Relaxed structures from a DFT study of a free-standing (100) film of 6 cation layers cut from polar orthorhombic (Pca21) HfO2; polar axis c, 1×2 cell, bare, doped with 2 Al for Hf and 1 O vacancy per 51 Å² cell

They can include metastable forms, forms that only their symmetry keeps from distorting, and reference structures, such as a clean host or a free molecule. Many lattices were held, and may come from another functional. Learned potentials proposed many of the starting structures, and made any amorphous part.

A film (2 Al, 22 Hf and 47 O atoms), relaxed in r2SCAN+rVV10:
71
Lattice="5.0147 0 0 0 10.0762 0 0 0 29.3" pbc="T T F"
O 2.545 2.393 7.009
O 2.544 7.432 7.021
O 0.092 0.045 7.202
O 0.094 5.087 7.204
Hf 1.36 3.672 7.945
Hf 1.355 8.711 7.951
Hf 3.782 1.221 8.122
Hf 3.786 6.259 8.129
O 4.86 2.772 8.819
O 4.857 7.814 8.83
O 2.474 4.934 9.052
O 2.468 9.975 9.056
O 2.449 2.432 9.594
O 2.446 7.471 9.611
O 4.826 0.332 9.92
O 4.831 5.372 9.922
Hf 3.763 3.699 10.526
Hf 3.76 8.739 10.534
Hf 1.373 1.202 10.835
Hf 1.373 6.237 10.848
O 0.376 2.927 11.432
O 0.357 7.954 11.451
O 2.731 4.962 11.812
O 2.725 10 11.817
O 2.752 2.451 12.157
O 2.735 7.489 12.189
O 0.372 0.424 12.586
O 0.377 5.464 12.597
Hf 1.411 3.704 13.157
Hf 1.385 8.745 13.167
Hf 3.735 1.184 13.472
Hf 3.759 6.24 13.493
O 4.768 2.943 14.038
O 4.756 8.002 14.079
O 2.412 4.972 14.48
O 2.383 10.01 14.487
O 2.4 2.445 14.757
O 2.392 7.501 14.812
O 4.74 0.443 15.218
O 4.775 5.47 15.221
Hf 3.786 3.689 15.764
Hf 3.725 8.773 15.814
Hf 1.37 1.206 16.11
Hf 1.402 6.223 16.113
O 0.438 2.984 16.666
O 0.293 7.922 16.74
O 2.798 4.992 17.073
O 2.677 10.004 17.114
O 2.805 2.462 17.389
O 2.671 7.496 17.492
O 0.289 0.381 17.804
O 0.453 5.442 17.867
Hf 1.554 3.75 18.44
Hf 1.313 8.755 18.45
Hf 3.809 6.204 18.671
Hf 3.713 1.184 18.76
O 4.983 2.834 19.317
O 4.681 7.916 19.426
O 2.257 0.047 19.631
O 2.749 4.861 19.671
O 2.581 2.546 20.115
O 2.048 7.657 20.334
O 4.623 0.392 20.502
O 4.924 5.477 20.491
Al 4.065 3.831 20.602
Al 0.455 7.083 20.911
Hf 1.097 1.574 21.181
Hf 3.262 9.124 21.27
O 4.93 2.959 21.886
O 4.598 7.959 22.112
O 2.142 0.304 22.291

A film (2 Al, 22 Hf and 47 O atoms), relaxed in r2SCAN+rVV10:
71
Lattice="5.0147 0 0 0 10.0762 0 0 0 29.2" pbc="T T F"
O 2.495 2.419 6.997
O 2.497 7.459 6.995
O 0.044 0.072 7.18
O 0.044 5.11 7.177
Hf 1.308 3.701 7.926
Hf 1.31 8.739 7.926
Hf 3.737 1.248 8.104
Hf 3.736 6.286 8.102
O 4.812 2.799 8.804
O 4.816 7.834 8.804
O 2.423 4.963 9.029
O 2.425 10.001 9.031
O 2.402 2.459 9.588
O 2.405 7.497 9.584
O 4.785 0.355 9.897
O 4.782 5.392 9.895
Hf 3.715 3.726 10.511
Hf 3.718 8.764 10.51
Hf 1.328 1.222 10.821
Hf 1.324 6.263 10.816
O 0.31 2.935 11.426
O 0.319 7.981 11.425
O 2.674 4.985 11.786
O 2.681 10.024 11.786
O 2.686 2.472 12.168
O 2.698 7.514 12.16
O 0.325 0.44 12.57
O 0.319 5.477 12.559
Hf 1.34 3.73 13.145
Hf 1.356 8.768 13.145
Hf 3.713 1.223 13.466
Hf 3.701 6.252 13.459
O 4.704 2.983 14.043
O 4.743 7.985 14.056
O 2.35 4.996 14.446
O 2.372 10.035 14.445
O 2.342 2.476 14.799
O 2.361 7.517 14.781
O 4.736 0.438 15.202
O 4.714 5.485 15.189
Hf 3.68 3.753 15.772
Hf 3.724 8.77 15.782
Hf 1.369 1.173 16.103
Hf 1.312 6.29 16.095
O 0.267 2.901 16.679
O 0.341 8.029 16.736
O 2.623 5 17.045
O 2.659 9.973 17.032
O 2.686 2.457 17.494
O 2.707 7.502 17.459
O 0.203 5.463 17.78
O 0.343 0.417 17.861
Hf 1.272 3.772 18.315
Hf 1.433 8.805 18.453
Hf 3.929 1.415 18.813
Hf 3.67 6.269 18.801
O 4.881 2.998 19.414
O 4.936 7.794 19.461
O 2.575 0.092 19.589
O 2.135 5.101 19.595
O 2.438 7.649 20.181
O 2.475 2.569 20.535
O 0.055 0.474 20.567
O 4.392 5.327 20.606
Al 1.725 0.979 20.967
Al 2.956 4.262 20.989
Hf 0.968 6.456 21.188
Hf 3.827 8.994 21.16
O 2.549 0.006 22.148
O 2.025 5.146 22.167
O 4.971 7.795 22.205

A film (2 Al, 22 Hf and 47 O atoms), relaxed in r2SCAN+rVV10:
71
Lattice="5.0147 0 0 0 10.0762 0 0 0 29.2" pbc="T T F"
O 2.407 2.552 6.987
O 2.401 7.584 6.999
O 4.966 0.195 7.159
O 4.965 5.235 7.172
Hf 1.219 3.83 7.921
Hf 1.211 8.869 7.921
Hf 3.648 1.374 8.088
Hf 3.646 6.411 8.101
O 4.731 2.915 8.802
O 4.723 7.957 8.804
O 2.338 0.052 9.013
O 2.337 5.089 9.025
O 2.319 2.585 9.576
O 2.311 7.623 9.596
O 4.704 0.464 9.869
O 4.701 5.51 9.888
Hf 3.626 3.853 10.507
Hf 3.626 8.892 10.506
Hf 1.233 1.351 10.8
Hf 1.231 6.387 10.823
O 0.217 3.054 11.428
O 0.204 8.085 11.438
O 2.579 0.075 11.764
O 2.581 5.112 11.781
O 2.601 2.605 12.153
O 2.587 7.636 12.188
O 0.218 0.541 12.523
O 0.214 5.588 12.562
Hf 1.264 3.858 13.144
Hf 1.236 8.892 13.145
Hf 3.622 1.34 13.434
Hf 3.616 6.378 13.479
O 4.673 3.051 14.067
O 4.64 8.101 14.09
O 2.273 0.09 14.409
O 2.266 5.123 14.448
O 2.301 2.601 14.776
O 2.235 7.659 14.823
O 4.66 0.535 15.131
O 4.64 5.557 15.191
Hf 3.652 3.825 15.802
Hf 3.573 8.943 15.78
Hf 1.244 1.37 16.064
Hf 1.24 6.346 16.094
O 0.272 3.078 16.731
O 4.958 7.883 16.842
O 2.542 0.116 17.006
O 2.623 5.136 17.016
O 2.664 2.598 17.506
O 2.392 7.648 17.496
O 0.124 0.388 17.635
O 0.311 5.513 17.862
Hf 1.334 3.911 18.534
Hf 3.657 6.427 18.538
Hf 0.999 8.88 18.467
Hf 3.662 1.255 18.708
O 0.108 2.545 19.368
O 3.034 4.748 19.504
O 2.499 9.793 19.485
O 4.756 7.767 19.558
O 4.922 10.038 20.249
O 2.779 2.169 20.398
O 2.556 7.166 20.36
O 0.703 4.785 20.497
Al 3.516 8.768 20.643
Al 2.217 5.538 20.977
Hf 1.463 0.844 21.242
Hf 4.31 3.454 21.182
O 2.653 9.566 21.991
O 0.362 2.17 22.213
O 3.163 4.718 22.151

A film (2 Al, 22 Hf and 47 O atoms), relaxed in r2SCAN+rVV10:
71
Lattice="5.0147 0 0 0 10.0762 0 0 0 29.3" pbc="T T F"
O 2.63 1.646 7.028
O 2.63 6.684 7.02
O 0.154 4.358 7.251
O 0.156 9.4 7.254
Hf 1.377 2.884 7.934
Hf 1.379 7.922 7.929
Hf 3.852 0.508 8.172
Hf 3.85 5.545 8.166
O 2.615 4.106 8.788
O 2.617 9.144 8.788
O 4.945 2.048 9.097
O 4.945 7.085 9.087
O 2.42 1.694 9.645
O 2.421 6.731 9.633
O 4.753 4.709 9.999
O 4.756 9.749 10.005
Hf 3.541 3.157 10.545
Hf 3.54 8.194 10.539
Hf 1.024 0.896 10.925
Hf 1.026 5.931 10.914
O 2.258 4.4 11.435
O 2.263 9.443 11.439
O 4.981 2.45 11.868
O 4.984 7.487 11.856
O 2.495 7.056 12.248
O 2.498 2.017 12.271
O 0.188 0.066 12.717
O 0.191 5.1 12.705
Hf 1.417 3.54 13.209
Hf 1.424 8.582 13.199
Hf 3.929 1.323 13.618
Hf 3.919 6.349 13.593
O 2.695 4.793 14.094
O 2.687 9.852 14.114
O 4.987 7.893 14.54
O 4.997 2.859 14.569
O 2.467 2.414 14.937
O 2.46 7.458 14.891
O 4.771 0.475 15.399
O 4.736 5.514 15.374
Hf 3.522 3.957 15.885
Hf 3.531 8.995 15.867
Hf 1.018 6.766 16.24
Hf 1.039 1.717 16.3
O 2.299 0.19 16.837
O 2.209 5.186 16.752
O 4.977 3.262 17.218
O 4.996 8.311 17.169
O 2.48 7.862 17.559
O 2.5 2.834 17.661
O 0.154 5.935 18.004
O 0.216 0.925 18.084
Hf 1.305 4.343 18.523
Hf 1.425 9.392 18.575
Hf 3.912 7.206 18.9
Hf 3.959 2.149 19.025
O 2.63 5.615 19.388
O 2.576 0.697 19.624
O 4.794 8.849 19.609
O 4.834 3.782 19.81
O 2.339 8.232 20.33
O 2.386 3.151 20.49
O 4.787 6.37 20.686
O 4.998 1.25 20.779
Al 1.698 1.561 21.02
Hf 3.394 4.944 21.055
Hf 3.868 9.64 21.33
Al 1.121 7.333 21.45
O 2.15 6.018 22.075
O 2.549 0.71 22.25
O 0.139 8.536 22.28

A film (2 Al, 22 Hf and 47 O atoms), relaxed in r2SCAN+rVV10:
71
Lattice="5.0147 0 0 0 10.0762 0 0 0 29.1" pbc="T T F"
O 2.46 2.419 6.986
O 2.459 7.456 7.004
O 0.007 0.067 7.168
O 0.007 5.11 7.185
Hf 1.274 3.697 7.924
Hf 1.268 8.739 7.927
Hf 3.701 1.246 8.092
Hf 3.699 6.283 8.11
O 4.777 2.794 8.806
O 4.779 7.832 8.815
O 2.393 4.956 9.025
O 2.394 9.998 9.016
O 2.362 2.458 9.572
O 2.364 7.493 9.601
O 4.755 0.345 9.879
O 4.748 5.393 9.907
Hf 3.669 3.727 10.508
Hf 3.683 8.765 10.51
Hf 1.284 1.228 10.806
Hf 1.274 6.274 10.837
O 0.266 2.935 11.432
O 0.27 7.979 11.449
O 2.627 4.994 11.785
O 2.639 10.034 11.762
O 2.66 2.487 12.138
O 2.664 7.524 12.188
O 0.284 0.432 12.547
O 0.268 5.48 12.592
Hf 1.317 3.735 13.138
Hf 1.326 8.783 13.158
Hf 3.672 1.224 13.435
Hf 3.652 6.259 13.49
O 4.693 2.978 14.076
O 4.741 7.968 14.12
O 2.304 5.003 14.448
O 2.362 10.039 14.403
O 2.309 2.49 14.735
O 2.331 7.536 14.811
O 4.697 0.466 15.157
O 4.627 5.521 15.272
Hf 3.647 3.704 15.775
Hf 3.721 8.785 15.794
Hf 1.268 1.299 16.091
Hf 1.237 6.33 16.112
O 0.322 3.082 16.737
O 0.349 8.072 16.84
O 2.544 10.003 16.935
O 2.53 4.972 17.014
O 2.724 2.452 17.441
O 2.806 7.495 17.452
O 0.197 0.493 17.713
O 0.196 5.609 17.917
Al 3.516 6.011 18.141
Al 3.82 1.379 18.416
Hf 1.486 9.041 18.399
Hf 1.254 3.83 18.579
O 4.811 2.546 19.335
O 2.825 0.242 19.418
O 2.733 5.205 19.491
O 2.317 7.815 20.031
O 0.316 9.743 20.112
O 2.279 2.751 20.19
O 0.364 4.78 20.358
Hf 1.282 1.219 21.001
Hf 1.537 6.182 21.049
Hf 3.696 8.946 20.976
Hf 3.849 3.705 21.055
O 4.913 7.405 21.498
O 4.915 2.266 21.97
O 2.536 0.065 22.053
O 2.732 5.031 22.114

A film (2 Al, 22 Hf and 47 O atoms), relaxed in r2SCAN+rVV10:
71
Lattice="5.0147 0 0 0 10.0762 0 0 0 29.3" pbc="T T F"
O 2.571 2.268 6.996
O 2.57 7.301 7.027
O 0.117 4.956 7.199
O 0.115 9.987 7.174
Hf 1.386 3.544 7.937
Hf 1.376 8.588 7.939
Hf 3.811 1.092 8.1
Hf 3.814 6.13 8.129
O 4.893 2.634 8.815
O 4.893 7.679 8.829
O 2.506 4.803 9.043
O 2.503 9.845 9.026
O 2.477 2.303 9.581
O 2.485 7.336 9.632
O 4.863 0.187 9.884
O 4.867 5.235 9.923
Hf 3.779 3.575 10.522
Hf 3.801 8.611 10.527
Hf 1.391 1.077 10.809
Hf 1.398 6.109 10.86
O 0.373 2.778 11.441
O 0.385 7.818 11.459
O 2.742 4.827 11.805
O 2.739 9.872 11.768
O 2.748 2.323 12.147
O 2.772 7.355 12.244
O 0.378 0.267 12.547
O 0.388 5.327 12.608
Hf 1.418 3.58 13.164
Hf 1.424 8.627 13.16
Hf 3.772 1.079 13.429
Hf 3.802 6.105 13.544
O 4.767 2.822 14.041
O 4.852 7.827 14.122
O 2.445 9.896 14.405
O 2.452 4.841 14.473
O 2.386 2.322 14.754
O 2.468 7.369 14.931
O 4.792 0.283 15.166
O 4.819 5.32 15.295
Hf 3.728 3.574 15.772
Hf 3.839 8.654 15.809
Hf 1.409 1.032 16.078
Hf 1.428 6.135 16.234
O 0.376 2.785 16.653
O 0.232 7.702 16.913
O 2.545 9.69 16.935
O 2.648 4.734 17.085
O 2.817 2.21 17.412
O 0.249 0.305 17.8
O 2.688 7.256 17.799
O 0.357 5.342 17.981
Hf 1.33 3.589 18.254
Al 3.944 1.271 18.516
Al 4.22 6.627 18.486
Hf 1.53 8.907 18.596
O 4.883 2.582 19.31
O 2.726 0.342 19.428
O 4.908 7.97 19.407
O 2.123 3.435 20.167
O 4.128 5.817 20.234
O 2.042 8.278 20.581
O 4.951 0.429 20.791
Hf 0.753 2.131 21.2
Hf 0.494 7.168 21.229
Hf 3.175 4.572 21.377
Hf 3.245 9.735 21.36
O 1.689 5.708 21.998
O 2.25 1.173 22.15
O 4.557 3.372 22.151
O 4.338 8.245 22.304

A film (2 Al, 22 Hf and 47 O atoms), relaxed in r2SCAN+rVV10:
71
Lattice="5.0147 0 0 0 10.0762 0 0 0 29.1" pbc="T T F"
O 2.382 2.373 6.994
O 2.395 7.437 6.995
O 4.946 0.032 7.188
O 4.953 5.078 7.163
Hf 1.197 3.665 7.916
Hf 1.202 8.705 7.935
Hf 3.625 1.212 8.108
Hf 3.634 6.251 8.094
O 4.7 2.764 8.795
O 4.714 7.794 8.82
O 2.323 4.926 9.003
O 2.314 9.968 9.047
O 2.29 2.424 9.586
O 2.297 7.464 9.583
O 4.677 0.321 9.907
O 4.681 5.349 9.876
Hf 3.607 3.692 10.502
Hf 3.602 8.733 10.517
Hf 1.224 1.188 10.829
Hf 1.204 6.238 10.808
O 0.204 2.899 11.419
O 0.19 7.942 11.449
O 2.554 4.958 11.751
O 2.577 9.993 11.812
O 2.59 2.444 12.169
O 2.569 7.489 12.153
O 0.196 5.435 12.54
O 0.222 0.411 12.578
Hf 1.236 3.699 13.126
Hf 1.237 8.736 13.165
Hf 3.597 6.243 13.437
Hf 3.608 1.181 13.48
O 4.622 2.928 14.057
O 4.614 7.969 14.077
O 2.254 4.981 14.392
O 2.25 10.01 14.49
O 2.225 2.463 14.799
O 2.231 7.5 14.768
O 4.61 0.413 15.203
O 4.597 5.444 15.162
Hf 3.585 3.732 15.739
Hf 3.578 8.729 15.821
Hf 1.288 1.133 16.113
Hf 1.218 6.215 16.081
O 0.211 7.944 16.737
O 0.103 2.804 16.82
O 2.367 4.8 16.938
O 2.438 9.859 17.118
O 2.64 7.356 17.409
O 2.609 2.373 17.518
O 0.068 0.357 17.723
O 0.074 5.408 17.747
Al 4.19 1.821 18.064
Al 3.773 6.393 18.436
Hf 1.146 8.78 18.408
Hf 1.365 3.985 18.594
O 4.949 2.584 19.44
O 2.748 5.335 19.44
O 4.776 7.57 19.351
O 2.327 8.012 20.061
O 0.378 9.96 20.149
O 2.351 2.883 20.215
O 0.346 4.963 20.326
Hf 1.163 1.518 21.031
Hf 1.438 6.438 21.046
Hf 3.974 8.825 20.967
Hf 3.822 3.958 21.094
O 2.765 0.309 21.508
O 0.097 7.596 22.019
O 4.957 2.639 22.106
O 2.732 5.336 22.065

A film (2 Al, 22 Hf and 47 O atoms), relaxed in r2SCAN+rVV10:
71
Lattice="5.0147 0 0 0 10.0762 0 0 0 29.2" pbc="T T F"
O 2.476 7.187 7.023
O 2.584 2.311 7.082
O 0.107 9.995 7.149
O 0.028 4.859 7.28
Hf 1.3 8.524 7.904
Hf 1.332 3.507 8.03
Hf 3.818 1.067 8.122
Hf 3.737 6.093 8.165
O 2.563 9.741 8.797
O 4.804 7.647 8.866
O 4.935 2.551 9.085
O 2.461 4.759 9.078
O 2.348 7.32 9.634
O 2.454 2.267 9.689
O 4.827 0.123 9.853
O 4.795 5.221 9.989
Hf 3.609 8.68 10.502
Hf 3.629 3.653 10.622
Hf 1.09 1.283 10.849
Hf 1.201 6.255 10.946
O 2.361 9.922 11.508
O 0.119 7.845 11.594
O 0.119 2.873 11.757
O 2.602 4.973 11.852
O 2.58 7.524 12.228
O 2.585 2.449 12.29
O 0.078 0.346 12.509
O 0.213 5.396 12.7
Hf 1.325 8.907 13.139
Hf 1.393 3.795 13.306
Hf 3.688 6.371 13.532
Hf 3.847 1.475 13.596
O 2.503 0.113 14.249
O 4.908 7.886 14.299
O 0.107 2.786 14.434
O 2.196 5.254 14.555
O 2.4 7.774 14.763
O 2.552 2.736 15.004
O 4.896 0.366 15.15
O 4.493 5.579 15.342
Hf 3.574 9.076 15.832
Hf 1.075 6.702 15.878
Hf 1.057 1.701 16.113
Hf 3.224 4.288 16.315
O 2.492 0.352 16.92
O 4.686 2.978 16.956
O 4.968 7.975 16.992
O 1.58 5.22 17.143
O 2.549 7.797 17.375
O 0.09 0.484 17.737
O 2.137 2.885 17.69
O 4.113 5.26 18.026
Al 0.626 4.098 18.274
Al 3.923 6.997 18.366
Hf 3.579 1.654 18.514
Hf 1.306 9.141 18.481
O 0.052 2.718 19.347
O 0.301 7.585 19.404
O 2.793 0.031 19.503
O 2.929 7.413 19.931
O 0.768 4.845 20.04
O 0.439 9.95 20.383
O 2.924 2.392 20.462
Hf 1.697 6.257 20.982
Hf 4.451 3.565 21.085
Hf 4.243 8.557 21.096
Hf 1.832 0.965 21.307
O 3.175 5.085 21.642
O 0.547 2.314 22.129
O 0.465 7.375 22.078
O 2.993 9.697 22.177

A film (2 Al, 22 Hf and 47 O atoms), relaxed in r2SCAN+rVV10:
71
Lattice="5.0147 0 0 0 10.0762 0 0 0 29.2" pbc="T T F"
O 4.792 0.879 7.014
O 4.788 5.912 7
O 2.253 3.208 7.23
O 2.253 8.252 7.216
Hf 1.023 4.677 7.912
Hf 1.029 9.715 7.918
Hf 3.565 7.061 8.136
Hf 3.566 2.021 8.151
O 4.81 3.45 8.785
O 4.807 8.488 8.774
O 2.472 0.488 9.072
O 2.468 5.528 9.062
O 4.995 0.828 9.632
O 4.987 5.868 9.613
O 2.646 2.87 9.976
O 2.641 7.915 9.951
Hf 3.876 4.407 10.525
Hf 3.87 9.444 10.526
Hf 1.377 1.637 10.906
Hf 1.372 6.682 10.88
O 0.117 8.191 11.435
O 0.113 3.142 11.454
O 2.439 0.096 11.84
O 2.43 5.134 11.822
O 4.928 5.543 12.225
O 4.932 0.508 12.255
O 2.236 7.538 12.638
O 2.24 2.488 12.686
Hf 0.981 4.025 13.188
Hf 0.984 9.06 13.195
Hf 3.514 1.233 13.594
Hf 3.493 6.275 13.55
O 4.744 7.795 14.117
O 4.791 2.738 14.176
O 2.447 4.725 14.493
O 2.433 9.779 14.526
O 4.957 0.102 14.906
O 4.94 5.155 14.866
O 2.604 7.127 15.269
O 2.668 2.057 15.367
Hf 3.866 3.658 15.871
Hf 3.835 8.654 15.865
Hf 1.358 5.859 16.213
Hf 1.381 0.807 16.255
O 0.086 7.393 16.827
O 5.014 2.282 16.969
O 2.244 4.192 17.003
O 2.285 9.281 17.12
O 4.812 9.849 17.544
O 4.824 4.799 17.584
O 2.34 6.715 17.84
O 2.357 1.665 18.016
Al 4.058 1.266 18.165
Hf 1.04 8.23 18.48
Al 3.683 5.801 18.573
Hf 1.271 3.395 18.712
O 4.686 7 19.442
O 4.837 2.019 19.539
O 2.68 4.714 19.555
O 0.226 9.463 20.115
O 2.196 7.517 20.238
O 0.208 4.469 20.324
O 2.174 2.433 20.467
Hf 3.848 8.332 21.042
Hf 1.007 1.004 21.123
Hf 1.284 5.945 21.134
Hf 3.684 3.494 21.213
O 2.635 9.875 21.583
O 4.974 7.104 22.112
O 4.814 2.136 22.2
O 2.596 4.882 22.17

A film (2 Al, 22 Hf and 47 O atoms), relaxed in r2SCAN+rVV10:
71
Lattice="5.0147 0 0 0 10.0762 0 0 0 29.2" pbc="T T F"
O 0.007 0.223 7.021
O 2.497 2.629 6.978
O 2.32 7.536 7.041
O 4.869 5.17 7.255
Hf 1.219 3.823 7.91
Hf 1.163 8.897 7.911
Hf 3.741 1.392 8.009
Hf 3.58 6.414 8.16
O 2.531 10.061 8.731
O 4.706 7.931 8.884
O 4.892 2.827 8.984
O 2.254 5.09 9.018
O 2.411 2.575 9.594
O 4.865 0.373 9.671
O 2.227 7.679 9.656
O 4.531 5.606 9.997
Hf 3.563 9.034 10.418
Hf 3.369 4.033 10.628
Hf 0.936 1.725 10.728
Hf 0.969 6.653 10.92
O 2.372 0.269 11.46
O 4.991 3.317 11.562
O 0.05 8.312 11.605
O 2.256 5.317 11.804
O 2.363 2.786 12.234
O 0.003 0.644 12.269
O 2.41 7.821 12.279
Al 1.261 9.323 12.53
O 4.87 5.862 12.708
Al 3.209 6.411 13.203
Hf 3.399 1.307 13.291
Hf 0.957 4.146 13.303
O 1.948 10.062 14.015
O 4.825 2.629 14.161
O 2.585 5.006 14.296
O 4.447 0.127 14.783
O 2.934 7.347 14.79
O 2.404 2.386 14.885
O 0.207 4.941 15.128
Hf 1.013 1.088 15.628
Hf 3.769 3.611 15.776
Hf 3.696 8.775 15.943
Hf 1.563 6.179 15.955
O 0.412 7.818 16.362
O 2.295 10.032 16.732
O 0.224 2.622 16.813
O 2.861 5.014 17.004
O 4.883 0.027 17.389
O 2.767 2.551 17.524
O 2.718 7.525 17.506
O 0.42 5.372 17.69
Hf 1.284 8.86 18.241
Hf 1.38 3.737 18.371
Hf 3.855 1.28 18.616
Hf 3.812 6.148 18.663
O 4.991 7.708 19.221
O 2.601 9.918 19.372
O 0.114 2.632 19.455
O 2.58 4.813 19.616
O 0.085 0.063 20.108
O 2.684 7.29 20.238
O 2.731 2.283 20.27
O 0.003 5.135 20.333
Hf 3.952 8.679 20.969
Hf 1.445 1.076 21.17
Hf 3.942 3.637 21.169
Hf 1.49 6.083 21.257
O 0.234 7.524 21.95
O 2.689 9.867 22.022
O 0.218 2.395 22.079
O 2.678 4.811 22.222

A film (2 Al, 22 Hf and 47 O atoms), relaxed in r2SCAN+rVV10:
71
Lattice="5.0147 0 0 0 10.0762 0 0 0 29.3" pbc="T T F"
O 2.844 2.29 6.987
O 2.749 7.276 7.091
O 0.315 9.936 7.151
O 0.269 4.94 7.279
Hf 1.596 3.524 7.906
Hf 1.533 8.556 7.984
Hf 4.056 1.083 8.085
Hf 3.994 6.143 8.216
O 2.788 9.791 8.846
O 0.233 2.526 8.933
O 2.671 4.797 8.976
O 0.077 7.661 9.066
O 2.728 2.334 9.604
O 2.592 7.362 9.714
O 0.057 0.151 9.847
O 4.928 5.319 10.029
Hf 3.827 8.76 10.548
Hf 3.657 3.825 10.639
Hf 1.264 1.462 10.74
Hf 1.251 6.471 11.012
O 2.687 0.088 11.517
O 0.228 3.011 11.526
O 0.369 8.147 11.779
O 2.608 5.113 11.861
O 2.605 2.592 12.198
O 2.758 7.706 12.298
O 0.401 0.542 12.537
O 0.253 5.584 12.674
Al 1.625 9.195 12.667
Hf 1.215 3.751 13.265
Hf 3.72 1.256 13.407
Hf 3.533 6.215 13.565
O 4.55 3.06 14.095
O 2.539 9.81 14.084
O 2.259 4.969 14.528
O 2.166 2.409 14.831
O 2.688 7.441 14.997
O 4.637 0.631 15.158
O 4.688 5.486 15.185
Al 1 1.514 15.899
Hf 3.559 3.755 15.885
Hf 3.421 9.184 15.947
Hf 1.255 6.387 16.109
O 0.099 8.037 16.411
O 1.878 0.213 16.725
O 0.216 2.918 16.723
O 2.603 5.175 17.101
O 2.659 2.728 17.571
O 2.449 7.75 17.582
O 4.354 0.064 17.678
O 0.166 5.538 17.798
Hf 0.94 9.016 18.226
Hf 1.182 3.891 18.444
Hf 3.551 6.379 18.751
Hf 3.488 1.397 18.86
O 4.765 7.9 19.415
O 1.941 0.203 19.45
O 4.886 2.77 19.477
O 2.307 5.048 19.688
O 2.42 7.503 20.345
O 4.515 0.33 20.448
O 2.413 2.536 20.382
O 4.732 5.326 20.408
Hf 1.087 1.275 21.235
Hf 3.65 8.798 21.236
Hf 3.638 3.875 21.267
Hf 1.19 6.289 21.33
O 2.25 9.999 22.117
O 4.939 2.665 22.159
O 4.953 7.641 22.169
O 2.383 5.051 22.313

A film (2 Al, 22 Hf and 47 O atoms), relaxed in r2SCAN+rVV10:
71
Lattice="5.0147 0 0 0 10.0762 0 0 0 29.3" pbc="T T F"
O 2.728 2.574 7.033
O 2.704 7.581 7.007
O 0.271 0.215 7.182
O 0.253 5.233 7.193
Hf 1.524 8.875 7.934
Hf 1.525 3.844 7.955
Hf 3.969 1.385 8.122
Hf 3.95 6.42 8.115
O 0.012 7.968 8.812
O 0.044 2.919 8.858
O 2.67 0.05 9.01
O 2.64 5.102 9.056
O 2.646 2.586 9.637
O 2.61 7.637 9.599
O 0.012 0.472 9.898
O 5.006 5.516 9.902
Hf 3.945 3.866 10.55
Hf 3.918 8.914 10.515
Hf 1.541 6.393 10.824
Hf 1.516 1.39 10.856
O 0.495 8.084 11.443
O 0.529 3.088 11.489
O 2.86 0.092 11.775
O 2.893 5.134 11.794
O 2.902 2.628 12.25
O 2.898 7.655 12.179
O 0.492 0.557 12.564
O 0.544 5.604 12.579
Hf 1.526 8.897 13.131
Hf 1.601 3.908 13.216
Hf 3.915 1.348 13.525
Hf 3.927 6.409 13.471
O 0.017 3.032 14.121
O 4.947 8.075 14.12
O 2.562 0.064 14.413
O 2.793 5.045 14.446
O 2.499 7.686 14.814
O 2.615 2.561 14.967
O 4.878 0.39 15.171
O 0.174 5.602 15.186
Al 3.799 8.98 15.524
Hf 4.077 3.952 15.715
Al 1.121 6.994 15.753
Hf 1.504 1.131 16.072
O 4.966 8.052 16.605
O 0.207 2.624 16.712
O 2.714 9.703 16.929
O 2.079 6.883 17.357
O 4.362 4.717 17.647
O 2.404 2.211 17.721
O 0.294 0.264 17.865
Hf 1.082 8.503 18.302
Hf 3.545 0.798 18.629
Hf 0.811 3.287 18.56
Hf 3.352 6.055 18.716
O 1.896 4.778 19.328
O 4.761 7.397 19.327
O 2.268 9.633 19.537
O 4.396 2.407 19.627
O 2.227 7.238 20.214
O 1.857 2.304 20.348
O 4.338 4.994 20.349
O 4.541 9.996 20.461
Hf 0.732 6.182 21.097
Hf 3.179 3.593 21.176
Hf 3.201 8.728 21.229
Hf 0.649 1.186 21.437
O 1.887 4.85 22.048
O 4.584 7.477 22.05
O 1.967 9.948 22.222
O 4.368 2.436 22.293

A film (2 Al, 22 Hf and 47 O atoms), relaxed in r2SCAN+rVV10:
71
Lattice="5.0147 0 0 0 10.0762 0 0 0 29.2" pbc="T T F"
O 3.14 2.455 7.032
O 3.134 7.467 7.023
O 0.461 9.975 7.212
O 0.452 4.932 7.255
Hf 1.902 8.729 7.926
Hf 1.907 3.699 7.954
Hf 4.292 1.21 8.141
Hf 4.275 6.248 8.169
O 0.671 2.477 8.833
O 0.672 7.506 8.819
O 2.781 0.1 9.041
O 2.763 5.14 9.094
O 3.09 7.668 9.626
O 3.093 2.633 9.66
O 0.15 0.265 9.933
O 0.125 5.312 10.002
Hf 1.64 1.511 10.555
Hf 1.647 6.557 10.558
Hf 3.929 4.024 10.929
Hf 3.936 9.071 10.862
O 0.387 7.8 11.494
O 0.391 2.737 11.555
O 2.406 0.047 11.775
O 2.373 5.09 11.848
O 2.776 7.61 12.242
O 2.801 2.579 12.275
O 4.791 9.978 12.594
O 4.738 4.885 12.712
Hf 1.33 3.686 13.241
Hf 1.295 8.739 13.208
Hf 3.578 1.148 13.565
Hf 3.497 6.211 13.595
O 0.015 7.467 14.205
O 1.924 0.3 14.307
O 4.998 2.56 14.356
O 1.855 5.278 14.452
O 2.493 2.711 14.945
O 2.473 7.812 14.879
O 4.469 0.15 15.219
O 4.263 5.226 15.336
Al 3.963 3.506 15.549
Hf 0.906 6.513 15.842
Al 3.519 8.885 15.914
Hf 1.07 1.266 16.027
O 4.752 2.769 16.932
O 4.688 7.882 16.863
O 2.386 9.881 16.866
O 2.196 7.227 17.422
O 2.134 2.37 17.579
O 0.29 5.414 17.588
O 0.079 0.329 17.743
Hf 1.222 8.818 18.36
Hf 1.004 3.751 18.523
Hf 3.78 6.464 18.486
Hf 3.587 1.331 18.566
O 2.648 4.872 19
O 2.328 0.02 19.455
O 4.824 7.864 19.512
O 4.615 2.762 19.571
O 2.306 7.637 20.089
O 4.854 5.326 20.181
O 2.079 2.717 20.279
O 4.621 0.372 20.412
Hf 3.438 4.061 20.986
Hf 3.354 9.111 21.131
Hf 0.863 6.709 21.159
Hf 0.817 1.6 21.336
O 2.205 5.371 21.85
O 2.08 0.214 22.117
O 4.625 7.888 22.136
O 4.598 2.912 22.177
